Relaxed crystal structures

TiSbTe4 (P4/mcc), relaxed in r2SCAN+rVV10:
{"group": "P4/mcc", "cell": {"a": 7.042, "c": 6.898}, "sites": [["Ti", "2a", 0, 0, 0.25], ["Sb", "2d", 0.5, 0.5, 0], ["Te", "8m", 0.1154, 0.3039, 0]]}

TiSbTe4 (P2/c), relaxed in r2SCAN+rVV10:
{"group": "P2/c", "cell": {"a": 6.361, "b": 8.294, "c": 6.924, "beta": 88.01}, "sites": [["Ti", "2e", 0, 0.113, 0.25], ["Sb", "2e", 0, 0.6216, 0.25], ["Te", "4g", 0.259, 0.1109, 0.5702], ["Te", "4g", 0.2636, 0.647, 0.5961]]}

TiSbTe4 (P-3), relaxed in r2SCAN+rVV10:
{"group": "P-3", "cell": {"a": 7.535, "c": 45.809}, "sites": [["Te", "6g", 0.3577, 0.1101, 0.0141], ["Te", "2c", 0, 0, 0.0814], ["Te", "2d", "1/3", "2/3", 0.0802], ["Te", "2d", "2/3", "1/3", 0.0826], ["Sb", "6g", 0.6671, -0.0044, 0.1179], ["Te", "6g", 0.3344, 0.0044, 0.1604], ["Sb", "2c", 0, 0, 0.2028], ["Sb", "2d", "1/3", "2/3", 0.2028], ["Sb", "2d", "2/3", "1/3", 0.2032], ["Te", "6g", 0.6614, -0.0062, 0.2393], ["Te", "2d", "1/3", "2/3", 0.3166], ["Te", "6g", 0.8355, 0.169, 0.3172], ["Ti", "2c", 0, 0, 0.3544], ["Ti", "6g", 0.5015, -0.0007, 0.3544], ["Te", "2d", "2/3", "1/3", 0.3915], ["Te", "6g", 0.1663, 0.3334, 0.3916], ["Te", "2d", "1/3", "2/3", 0.4628], ["Te", "6g", 0.8333, 0.1666, 0.4628], ["Ti", "1b", 0, 0, 0.5], ["Ti", "3f", 0.5, 0, 0.5]]}

TiSbTe4 (P21/m), relaxed in r2SCAN+rVV10:
{"group": "P2_1/m", "cell": {"a": 14.318, "b": 3.902, "c": 6.457, "beta": 91.22}, "sites": [["Ti", "2e", 0.112, 0.25, 1.003], ["Sb", "2e", 0.3712, 0.75, 1.001], ["Te", "2e", 0.0406, 0.75, 0.2645], ["Te", "2e", 0.2687, 0.25, 0.2634], ["Te", "2e", 0.1906, 0.75, 0.7537], ["Te", "2e", 0.4572, 0.25, 0.716]]}

TiSbTe4 (P3), relaxed in r2SCAN+rVV10:
{"group": "P3", "cell": {"a": 7.543, "c": 45.277}, "sites": [["Te", "3d", 0.3598, 0.1185, 0.0143], ["Te", "3d", 0.6431, 0.8819, 0.9854], ["Te", "1a", 0, 0, 0.0826], ["Te", "1b", "1/3", "2/3", 0.0816], ["Te", "1c", "2/3", "1/3", 0.084], ["Sb", "3d", 0.6672, -0.0043, 0.1196], ["Te", "3d", 0.3343, 0.0016, 0.1625], ["Sb", "1a", 0, 0, 0.2054], ["Sb", "1b", "1/3", "2/3", 0.2057], ["Sb", "1c", "2/3", "1/3", 0.2057], ["Te", "3d", 0.6668, -0.0003, 0.2424], ["Te", "3d", 0.3333, 0.0001, 0.3062], ["Sb", "1a", 0, 0, 0.343], ["Sb", "1b", "1/3", "2/3", 0.3431], ["Sb", "1c", "2/3", "1/3", 0.3431], ["Te", "3d", 0.6665, 0.0003, 0.3861], ["Sb", "3d", 0.3317, -0.0017, 0.4292], ["Te", "1a", 0, 0, 0.4663], ["Te", "1b", "1/3", "2/3", 0.4662], ["Te", "1c", "2/3", "1/3", 0.4652], ["Te", "1c", "2/3", "1/3", 0.5457], ["Te", "3d", 0.167, 0.3335, 0.5443], ["Ti", "1b", "1/3", "2/3", 0.5825], ["Ti", "3d", 0.8327, 0.1645, 0.5825], ["Te", "1a", 0, 0, 0.6202], ["Te", "3d", 0.5001, -0.0004, 0.6199], ["Te", "1c", "2/3", "1/3", 0.6919], ["Te", "3d", 0.1666, 0.3332, 0.6919], ["Ti", "1b", "1/3", "2/3", 0.7295], ["Ti", "3d", 0.8333, 0.1667, 0.7295], ["Te", "1a", 0, 0, 0.7672], ["Te", "3d", 0.5, -0.0001, 0.7671], ["Te", "1c", "2/3", "1/3", 0.8388], ["Te", "3d", 0.1669, 0.3348, 0.839], ["Ti", "1b", "1/3", "2/3", 0.8767], ["Ti", "3d", 0.8322, 0.1639, 0.8764], ["Te", "1a", 0, 0, 0.9138], ["Te", "3d", 0.4986, 0.0022, 0.9143]]}

TiSbTe4 (P3), relaxed in r2SCAN+rVV10:
{"group": "P3", "cell": {"a": 7.424, "c": 30.967}, "sites": [["Te", "3d", 0.6738, -0.0057, 0.9427], ["Te", "1a", 0, 0, 0.0002], ["Sb", "1b", "1/3", "2/3", 0.0006], ["Sb", "1c", "2/3", "1/3", 0.0007], ["Te", "3d", 0.3419, 0.0012, 0.0581], ["Te", "3d", 0.6674, -0.0001, 0.1499], ["Sb", "1a", 0, 0, 0.2048], ["Sb", "1b", "1/3", "2/3", 0.2047], ["Sb", "1c", "2/3", "1/3", 0.2046], ["Te", "3d", 0.3342, 0.0003, 0.2696], ["Sb", "3d", 0.6666, -0.0017, 0.333], ["Te", "1a", 0, 0, 0.3885], ["Te", "1b", "1/3", "2/3", 0.3883], ["Te", "1c", "2/3", "1/3", 0.3869], ["Te", "1c", "2/3", "1/3", 0.5043], ["Te", "3d", 0.1668, 0.3335, 0.5025], ["Ti", "1b", "1/3", "2/3", 0.559], ["Ti", "3d", 0.8343, 0.1664, 0.559], ["Te", "1a", 0, 0, 0.615], ["Te", "3d", 0.4999, -0.0003, 0.6147], ["Te", "1c", "2/3", "1/3", 0.7211], ["Te", "3d", 0.1665, 0.3336, 0.7211], ["Ti", "1b", "1/3", "2/3", 0.7771], ["Ti", "3d", 0.8311, 0.1638, 0.7769], ["Te", "1a", 0, 0, 0.8334], ["Te", "3d", 0.4984, 0.0006, 0.8327]]}

TiSbTe4 (P3), relaxed in r2SCAN+rVV10:
{"group": "P3", "cell": {"a": 7.573, "c": 40.862}, "sites": [["Te", "3d", 0.6779, -0.0014, 0], ["Te", "1a", 0, 0, 0.0421], ["Sb", "1b", "1/3", "2/3", 0.041], ["Sb", "1c", "2/3", "1/3", 0.0411], ["Te", "3d", 0.3413, 0.0008, 0.0881], ["Sb", "3d", 0.6671, 0, 0.136], ["Te", "1a", 0, 0, 0.1766], ["Te", "1b", "1/3", "2/3", 0.176], ["Te", "1c", "2/3", "1/3", 0.1761], ["Te", "3d", 0.3331, -0.0002, 0.2456], ["Sb", "3d", 0.6668, -0.0015, 0.2865], ["Te", "1a", 0, 0, 0.3333], ["Te", "1b", "1/3", "2/3", 0.3333], ["Te", "1c", "2/3", "1/3", 0.3338], ["Sb", "3d", 0.3352, 0.0017, 0.3813], ["Te", "3d", 0.6665, 0.0027, 0.4217], ["Te", "1c", "2/3", "1/3", 0.5081], ["Te", "3d", 0.1643, 0.3335, 0.509], ["Ti", "1b", "1/3", "2/3", 0.5507], ["Ti", "3d", 0.8314, 0.1659, 0.5504], ["Te", "1a", 0, 0, 0.5918], ["Te", "3d", 0.4998, 0.0007, 0.5919], ["Te", "1c", "2/3", "1/3", 0.6735], ["Te", "3d", 0.1578, 0.3155, 0.6717], ["Te", "1b", "1/3", "2/3", 0.7151], ["Ti", "3d", 0.8335, 0.1668, 0.715], ["Te", "1a", 0, 0, 0.7565], ["Te", "3d", 0.5092, 0.0183, 0.7583], ["Te", "1c", "2/3", "1/3", 0.838], ["Te", "3d", 0.1658, 0.3332, 0.8378], ["Ti", "1b", "1/3", "2/3", 0.8791], ["Ti", "3d", 0.8315, 0.1627, 0.8791], ["Te", "1a", 0, 0, 0.9212], ["Te", "3d", 0.4969, 0.0004, 0.9206]]}

TiSbTe4 (C2/m), relaxed in r2SCAN+rVV10:
{"group": "C2/m", "cell": {"a": 29.804, "b": 4.069, "c": 6.336, "beta": 99.16}, "sites": [["Ti", "4i", 0.3057, 0, 0.0506], ["Sb", "4i", 0.9236, 0, 0.0782], ["Te", "4i", 0.7694, 0, 0.2712], ["Te", "4i", 0.383, 0, 0.347], ["Te", "4i", 0.8407, 0, 0.8012], ["Te", "4i", 0.4671, 0, 0.8131]]}

SbTe2 (P-3), no spin, relaxed in r2SCAN+rVV10:
{"group": "P-3", "cell": {"a": 7.54, "c": 24.822}, "sites": [["Te", "6g", 0.3578, 0.1102, 0.026], ["Te", "2c", 0, 0, 0.1502], ["Te", "2d", "1/3", "2/3", 0.1483], ["Te", "2d", "2/3", "1/3", 0.1526], ["Sb", "6g", 0.6673, -0.0042, 0.2176], ["Te", "6g", 0.3343, 0.0015, 0.2959], ["Sb", "2c", 0, 0, 0.374], ["Sb", "2d", "1/3", "2/3", 0.3745], ["Sb", "2d", "2/3", "1/3", 0.3747], ["Te", "6g", 0.6669, -0.0004, 0.4417]]}

SbTe2 (C2/m), no spin, relaxed in r2SCAN+rVV10:
{"group": "C2/m", "cell": {"a": 7.411, "b": 4.29, "c": 25.276, "beta": 98.94}, "sites": [["Te", "4i", 0.2737, 0, 0.0366], ["Te", "4i", -0.1844, 0, 0.146], ["Sb", "4i", 0.5183, 0, 0.2142], ["Te", "4i", 0.2262, 0, 0.2934], ["Sb", "4i", -0.0663, 0, 0.3727], ["Te", "4i", 0.6364, 0, 0.4408]]}

TiSbTe4 (P1), relaxed in r2SCAN+rVV10:
{"group": "P1", "cell": {"a": 7.494, "b": 7.473, "c": 46.344, "alpha": 89.73, "beta": 88.14, "gamma": 120.03}, "sites": [["Ti", "1a", 0, 0, 0], ["Ti", "1a", -0.0414, -0.0247, 0.145], ["Ti", "1a", 0.0426, 0.5265, 0.8553], ["Ti", "1a", 0.0002, 0.5001, 0], ["Ti", "1a", 0.0424, 1.0248, 0.8551], ["Ti", "1a", 0.458, -0.0277, 0.145], ["Ti", "1a", 0.5423, 1.0295, 0.855], ["Ti", "1a", 0.544, 0.5267, 0.8547], ["Ti", "1a", 0.5001, 0.5, 0], ["Ti", "1a", 0.5001, 0.0001, 0], ["Ti", "1a", 0.4575, 0.4735, 0.145], ["Ti", "1a", 0.9558, 0.4729, 0.145], ["Sb", "1a", 0.0239, 1.0754, 0.5164], ["Sb", "1a", 0.4154, 0.4479, 0.2955], ["Sb", "1a", 0.392, 0.7661, 0.3805], ["Sb", "1a", 0.3337, 0.0599, 0.6017], ["Sb", "1a", 0.3577, 0.742, 0.5162], ["Sb", "1a", 0.7252, 0.4325, 0.3805], ["Sb", "1a", 0.7486, 0.1144, 0.2959], ["Sb", "1a", 0.6906, 0.4085, 0.5167], ["Sb", "1a", 0.6719, 0.7273, 0.601], ["Sb", "1a", 1.0006, 0.3933, 0.6013], ["Sb", "1a", 1.082, 0.7812, 0.2956], ["Sb", "1a", 1.0584, 0.0994, 0.3805], ["Te", "1a", 0.2197, 0.8651, 0.8177], ["Te", "1a", 0.2184, 0.366, 0.8179], ["Te", "1a", 0.1348, 0.3139, 0.108], ["Te", "1a", 0.1776, 0.3401, 0.9629], ["Te", "1a", 0.1776, 0.8401, 0.9629], ["Te", "1a", 0.135, 0.8135, 0.1081], ["Te", "1a", 0.3441, 0.401, 0.559], ["Te", "1a", 0.3657, 1.0816, 0.4801], ["Te", "1a", 0.3651, 0.1871, 0.892], ["Te", "1a", 0.3816, 0.4262, 0.4168], ["Te", "1a", 0.401, 1.1067, 0.338], ["Te", "1a", 0.3226, 0.16, 0.0371], ["Te", "1a", 0.2821, 0.1333, 0.1821], ["Te", "1a", 0.3226, 0.6601, 0.0371], ["Te", "1a", 0.2777, 0.6313, 0.1821], ["Te", "1a", 0.4308, 0.7925, 0.2594], ["Te", "1a", 0.366, 0.6865, 0.8919], ["Te", "1a", 0.3622, 0.2164, 0.7539], ["Te", "1a", 0.3267, 0.7198, 0.6378], ["Te", "1a", 0.4282, 0.6013, 0.7343], ["Te", "1a", 0.4971, 1.0731, 0.7083], ["Te", "1a", 0.6524, 0.3864, 0.6371], ["Te", "1a", 0.7195, 0.8682, 0.8178], ["Te", "1a", 0.6776, 1.069, 0.5589], ["Te", "1a", 0.6993, 0.7485, 0.4801], ["Te", "1a", 0.7584, 0.4488, 0.2594], ["Te", "1a", 0.737, 0.7713, 0.338], ["Te", "1a", 0.7148, 1.0929, 0.4169], ["Te", "1a", 0.6775, 0.3401, 0.9629], ["Te", "1a", 0.6346, 0.3131, 0.108], ["Te", "1a", 0.6776, 0.84, 0.9629], ["Te", "1a", 0.6355, 0.8137, 0.108], ["Te", "1a", 0.7222, 0.3677, 0.8177], ["Te", "1a", 0.8523, 0.8383, 0.743], ["Te", "1a", 0.8651, 0.186, 0.8921], ["Te", "1a", 0.8226, 0.16, 0.0371], ["Te", "1a", 0.8645, 0.6867, 0.8921], ["Te", "1a", 0.8227, 0.66, 0.0371], ["Te", "1a", 0.7801, 0.6356, 0.1821], ["Te", "1a", 0.7799, 0.1333, 0.1827], ["Te", "1a", 0.925, 0.3236, 0.7158], ["Te", "1a", 0.9889, 1.0558, 0.638], ["Te", "1a", 1.0325, 0.4149, 0.48], ["Te", "1a", 1.0103, 0.7333, 0.5587], ["Te", "1a", 1.087, 0.1211, 0.2594], ["Te", "1a", 0.9875, 0.706, 0.6958], ["Te", "1a", 1.0481, 0.7595, 0.4168], ["Te", "1a", 1.0724, 0.4426, 0.338]]}

TiSbTe4 (C2/m), relaxed in r2SCAN+rVV10:
{"group": "C2/m", "cell": {"a": 15.164, "b": 3.969, "c": 48.704, "beta": 91.77}, "sites": [["Ti", "4i", 0.0189, 0, 0.1499], ["Ti", "4i", 0.2037, 0, 0.0299], ["Ti", "4i", 0.3888, 0, 0.9103], ["Ti", "4i", 0.4291, 0, 0.2091], ["Sb", "4i", 0.1075, 0, 0.5992], ["Sb", "4i", 0.1863, 0, 0.7296], ["Sb", "4i", 0.2151, 0, 0.3382], ["Sb", "4i", 0.3003, 0, 0.4683], ["Te", "4i", 0.017, 0, 0.9067], ["Te", "4i", 0.0538, 0, 0.5412], ["Te", "4i", 0.0592, 0, 0.2051], ["Te", "4i", 0.141, 0, 0.6653], ["Te", "4i", 0.1667, 0, 0.9741], ["Te", "4i", 0.1692, 0, 0.2797], ["Te", "4i", 0.2035, 0, 0.7887], ["Te", "4i", 0.2415, 0, 0.0854], ["Te", "4i", 0.2483, 0, 0.405], ["Te", "4i", 0.3507, 0, 0.855], ["Te", "4i", 0.347, 0, 0.5269], ["Te", "4i", 0.3907, 0, 0.1527], ["Te", "4i", 0.4254, 0, 0.9664], ["Te", "4i", 0.4432, 0, 0.659], ["Te", "4i", 0.4504, 0, 0.6029], ["Te", "4i", 0.4608, 0, 0.2641]]}
